Relaxed structures: P63/mmc V2AlC(0001) on P4/nmm AgLaOS(001)

12 cells of V2AlC(0001) on 5 of AgLaOS(001), with [11-20] along [110]; the film is strained by −0.5% and −4.3% in the plane and +1.4% along its normal. The learned potential PET-MAD placed the film on the substrate, for up to three pairs of terminations. DFT then relaxed up to 6 Å on each side of the interface, with the rest of the substrate held and the rest of the film rigid, and the same atoms of each slab alone.

The strained slab of P63/mmc V2AlC(0001) alone (24 Al, 24 C and 48 V atoms), relaxed in r2SCAN+rVV10:
96
Lattice="4.0521 4.0521 0 -12.1564 8.1043 0 0 0 25.6" pbc="T T F"
V 1.695 1.946 7.243
V -1.007 2.621 7.243
V -3.708 3.297 7.243
V 3.721 3.972 7.243
V 1.02 4.647 7.242
V -1.682 5.323 7.243
V -4.383 5.998 7.243
V -7.085 6.674 7.242
V -9.786 7.349 7.243
V -2.357 8.024 7.243
V -5.059 8.7 7.243
V -7.76 9.375 7.243
C 0.129 1.484 8.33
C -2.572 2.16 8.33
C 2.155 3.51 8.33
C -0.546 4.186 8.33
C -3.248 4.861 8.331
C -5.949 5.537 8.33
C -8.65 6.212 8.33
C -1.222 6.887 8.331
C -3.923 7.562 8.33
C -6.624 8.238 8.33
C -9.326 8.913 8.33
C -7.3 10.939 8.33
V -1.44 1.025 9.501
V 0.587 3.051 9.501
V -2.115 3.727 9.501
V -4.816 4.402 9.502
V -7.518 5.078 9.501
V -0.089 5.753 9.502
V -2.79 6.428 9.502
V -5.491 7.104 9.501
V -8.193 7.779 9.501
V -10.894 8.454 9.501
V -6.167 9.805 9.501
V -8.868 10.481 9.501
Al 1.731 1.906 11.681
Al -0.971 2.581 11.681
Al -3.672 3.257 11.681
Al 3.757 3.932 11.681
Al 1.056 4.607 11.681
Al -1.646 5.283 11.681
Al -4.347 5.958 11.681
Al -7.049 6.633 11.681
Al -9.75 7.309 11.681
Al -2.321 7.984 11.681
Al -5.023 8.659 11.681
Al -7.724 9.335 11.681
V -1.433 1.023 13.846
V 0.593 3.049 13.846
V -2.108 3.724 13.846
V -4.81 4.399 13.846
V -7.511 5.075 13.846
V -0.082 5.75 13.846
V -2.784 6.426 13.846
V -5.485 7.101 13.846
V -8.187 7.776 13.846
V -10.888 8.452 13.846
V -6.16 9.802 13.846
V -8.862 10.478 13.846
C 0.138 1.478 15.005
C -2.564 2.154 15.005
C 2.164 3.504 15.005
C -0.538 4.18 15.005
C -3.239 4.855 15.005
C -5.941 5.53 15.005
C -8.642 6.206 15.005
C -1.213 6.881 15.005
C -3.914 7.556 15.005
C -6.616 8.232 15.005
C -9.317 8.907 15.005
C -7.291 10.933 15.005
V 1.709 1.932 16.148
V -0.992 2.608 16.148
V -3.693 3.283 16.148
V 3.735 3.958 16.148
V 1.034 4.634 16.148
V -1.667 5.309 16.148
V -4.369 5.984 16.148
V -7.07 6.66 16.148
V -9.772 7.335 16.148
V -2.343 8.01 16.148
V -5.044 8.686 16.148
V -7.746 9.361 16.148
Al -1.452 1.044 18.36
Al 0.575 3.07 18.36
Al -2.127 3.746 18.36
Al -4.828 4.421 18.36
Al -7.53 5.097 18.36
Al -0.101 5.772 18.36
Al -2.802 6.447 18.36
Al -5.504 7.123 18.36
Al -8.205 7.798 18.36
Al -10.907 8.473 18.36
Al -6.179 9.824 18.36
Al -8.88 10.499 18.36

The interface (20 Ag, 24 Al, 24 C, 20 La, 20 O, 20 S and 48 V atoms), relaxed in r2SCAN+rVV10:
176
Lattice="4.0521 4.0521 0 -12.1564 8.1043 0 0 0 44.8" pbc="T T F"
Ag -4.05 4.048 7.144
Ag 0.002 4.048 7.144
Ag -8.102 8.1 7.144
Ag -4.05 8.1 7.144
Ag -8.102 12.152 7.144
S -0.01 2.021 8.348
S -8.114 6.073 8.348
S -4.062 6.073 8.348
S -0.01 6.073 8.348
S -8.114 10.125 8.348
La -2.028 4.052 9.997
La 2.024 4.052 9.997
La -10.132 8.104 9.997
La -6.08 8.104 9.997
La -2.028 8.104 9.997
O -2.027 2.026 11.213
O 2.026 2.026 11.213
O -4.053 4.051 11.187
O -0.001 4.051 11.187
O 4.051 4.051 11.187
O -6.079 6.078 11.213
O -2.027 6.078 11.213
O -8.105 8.103 11.187
O -4.053 8.103 11.187
O -6.079 10.13 11.213
La 0 2.026 12.443
La -8.104 6.078 12.443
La -4.052 6.078 12.443
La 0 6.078 12.443
La -8.104 10.13 12.443
S -6.078 4.052 13.978
S -2.026 4.052 13.978
S 2.026 4.052 13.978
S -10.13 8.104 13.978
S -6.078 8.104 13.978
Ag 0 0 15.716
Ag -2.026 2.026 15.716
Ag 2.026 2.026 15.716
Ag -4.052 4.052 15.716
Ag 0 4.052 15.716
Ag -6.078 6.078 15.716
Ag -2.026 6.078 15.716
Ag -8.104 8.104 15.716
Ag -4.052 8.104 15.716
Ag -6.078 10.13 15.716
S 0 2.026 17.454
S -8.104 6.078 17.454
S -4.052 6.078 17.454
S 0 6.078 17.454
S -8.104 10.13 17.454
La -6.078 4.052 18.989
La -2.026 4.052 18.989
La 2.026 4.052 18.989
La -10.13 8.104 18.989
La -6.078 8.104 18.989
O -2.028 2.025 20.237
O 2.032 2.036 20.225
O -4.052 4.044 20.229
O 0.01 4.061 20.224
O 4.048 4.053 20.199
O -6.075 6.069 20.205
O -2.02 6.078 20.25
O -8.107 8.107 20.18
O -4.051 8.093 20.194
O -6.086 10.129 20.214
La 0.013 2.014 21.416
La -8.107 6.08 21.412
La -4.067 6.08 21.448
La 0.005 6.078 21.496
La -8.102 10.128 21.465
S -6.121 8.057 22.931
S -1.983 4.046 23.049
S -10.098 8.083 22.96
S -6.166 4.111 23.128
S 2.165 4.09 23.203
Ag -2.473 6.047 24.535
Ag -10.179 10.006 24.54
Ag -5.9 10.059 24.453
Ag -1.134 2.192 24.565
Ag -6.569 6.214 24.558
Al -6.388 7.996 26.522
Al 0.311 1.212 26.574
Al 2.375 3.249 26.621
Al -0.37 3.86 26.599
Al -3.06 4.583 26.619
Al -8.416 5.921 26.559
Al -1.03 6.563 26.646
Al -3.691 7.191 26.6
Al -9.131 8.649 26.598
Al -7.118 10.626 26.611
Al -2.471 1.851 26.682
Al -5.734 5.227 26.718
V -9.588 7.059 28.742
V -4.866 8.404 28.722
V -7.564 9.081 28.741
V -8.243 11.786 28.739
V -0.82 2.32 28.787
V -3.524 3.001 28.8
V 1.198 4.343 28.758
V -1.498 5.019 28.771
V -4.185 5.697 28.794
V -6.903 6.386 28.79
V -2.171 7.715 28.772
V -10.281 9.762 28.775
C 0.746 2.784 29.929
C -1.955 3.454 29.935
C -4.662 4.133 29.939
C 2.771 4.801 29.916
C 0.072 5.48 29.929
C -2.625 6.158 29.939
C -5.329 6.843 29.913
C -8.034 7.521 29.916
C -10.732 8.186 29.907
C -3.308 8.864 29.913
C -5.999 9.54 29.894
C -8.701 10.216 29.901
V 0.289 1.209 31.074
V -2.413 1.883 31.084
V 2.32 3.24 31.07
V -0.387 3.915 31.081
V -3.087 4.59 31.09
V -5.795 5.272 31.079
V -8.497 5.948 31.067
V -1.063 6.617 31.088
V -3.77 7.304 31.071
V -6.462 7.98 31.066
V -9.165 8.649 31.066
V -7.14 10.673 31.059
Al -0.86 2.365 33.242
Al -3.561 3.04 33.242
Al 1.166 4.391 33.242
Al -1.535 5.066 33.242
Al -4.236 5.742 33.242
Al -6.938 6.417 33.242
Al -9.639 7.092 33.242
Al -2.21 7.768 33.242
Al -4.912 8.443 33.242
Al -7.613 9.118 33.242
Al -10.315 9.794 33.242
Al -8.289 11.82 33.242
V 0.283 1.224 35.411
V -2.419 1.899 35.411
V 2.309 3.25 35.411
V -0.393 3.925 35.411
V -3.094 4.6 35.411
V -5.796 5.276 35.411
V -8.497 5.951 35.411
V -1.068 6.626 35.411
V -3.77 7.302 35.411
V -6.471 7.977 35.411
V -9.172 8.652 35.411
V -7.146 10.679 35.411
C 0.736 2.795 36.579
C -1.965 3.47 36.579
C -4.667 4.146 36.579
C 2.762 4.821 36.579
C 0.061 5.496 36.579
C -2.641 6.172 36.579
C -5.342 6.847 36.579
C -8.044 7.522 36.579
C -10.745 8.198 36.579
C -3.316 8.873 36.579
C -6.018 9.549 36.579
C -8.719 10.224 36.579
V -0.838 2.34 37.68
V -3.54 3.015 37.68
V 1.188 4.366 37.68
V -1.514 5.042 37.68
V -4.215 5.717 37.68
V -6.916 6.392 37.68
V -9.618 7.068 37.68
V -2.189 7.743 37.68
V -4.89 8.418 37.68
V -7.592 9.094 37.68
V -10.293 9.769 37.68
V -8.267 11.795 37.68

The strained slab of P63/mmc V2AlC(0001) alone (24 Al, 24 C and 48 V atoms), relaxed in r2SCAN+rVV10:
96
Lattice="4.0521 4.0521 0 -12.1564 8.1043 0 0 0 25.6" pbc="T T F"
Al 0.336 1.164 7.275
Al -2.365 1.839 7.275
Al 2.362 3.19 7.275
Al -0.339 3.865 7.275
Al -3.041 4.54 7.275
Al -5.742 5.216 7.275
Al -8.443 5.891 7.274
Al -1.014 6.567 7.275
Al -3.716 7.242 7.275
Al -6.417 7.917 7.275
Al -9.119 8.593 7.275
Al -7.093 10.619 7.275
V -0.804 2.304 9.443
V -3.505 2.98 9.443
V 1.222 4.33 9.443
V -1.479 5.006 9.443
V -4.181 5.681 9.443
V -6.882 6.356 9.443
V -9.584 7.032 9.443
V -2.155 7.707 9.443
V -4.856 8.383 9.443
V -7.558 9.058 9.443
V -10.259 9.733 9.443
V -8.233 11.759 9.443
C 0.762 2.763 10.597
C -1.939 3.439 10.597
C -4.64 4.114 10.597
C 2.789 4.79 10.597
C 0.087 5.465 10.597
C -2.614 6.14 10.597
C -5.316 6.816 10.597
C -8.017 7.491 10.597
C -10.719 8.166 10.597
C -3.29 8.842 10.597
C -5.991 9.517 10.597
C -8.693 10.192 10.597
V 0.303 1.196 11.753
V -2.398 1.871 11.753
V 2.329 3.222 11.753
V -0.372 3.897 11.753
V -3.074 4.572 11.753
V -5.775 5.248 11.753
V -8.477 5.923 11.753
V -1.048 6.598 11.753
V -3.749 7.274 11.753
V -6.451 7.949 11.753
V -9.152 8.625 11.753
V -7.126 10.651 11.753
Al -0.844 2.343 13.919
Al -3.546 3.018 13.919
Al 1.182 4.369 13.919
Al -1.52 5.045 13.919
Al -4.221 5.72 13.919
Al -6.923 6.395 13.919
Al -9.624 7.071 13.919
Al -2.195 7.746 13.919
Al -4.896 8.421 13.919
Al -7.598 9.097 13.919
Al -10.299 9.772 13.919
Al -8.273 11.798 13.919
V 0.298 1.202 16.087
V -2.404 1.877 16.087
V 2.324 3.228 16.087
V -0.377 3.903 16.087
V -3.079 4.579 16.087
V -5.78 5.254 16.087
V -8.482 5.929 16.087
V -1.053 6.605 16.087
V -3.754 7.28 16.087
V -6.456 7.956 16.087
V -9.157 8.631 16.087
V -7.131 10.657 16.087
C 0.751 2.773 17.256
C -1.95 3.449 17.256
C -4.652 4.124 17.256
C 2.777 4.799 17.256
C 0.076 5.475 17.256
C -2.625 6.15 17.256
C -5.327 6.825 17.256
C -8.028 7.501 17.256
C -10.73 8.176 17.256
C -3.301 8.851 17.256
C -6.002 9.527 17.256
C -8.704 10.202 17.256
V -0.823 2.318 18.357
V -3.524 2.994 18.357
V 1.203 4.345 18.357
V -1.498 5.02 18.357
V -4.2 5.695 18.357
V -6.901 6.37 18.357
V -9.602 7.046 18.357
V -2.174 7.721 18.357
V -4.875 8.397 18.357
V -7.577 9.072 18.357
V -10.278 9.747 18.357
V -8.252 11.773 18.357
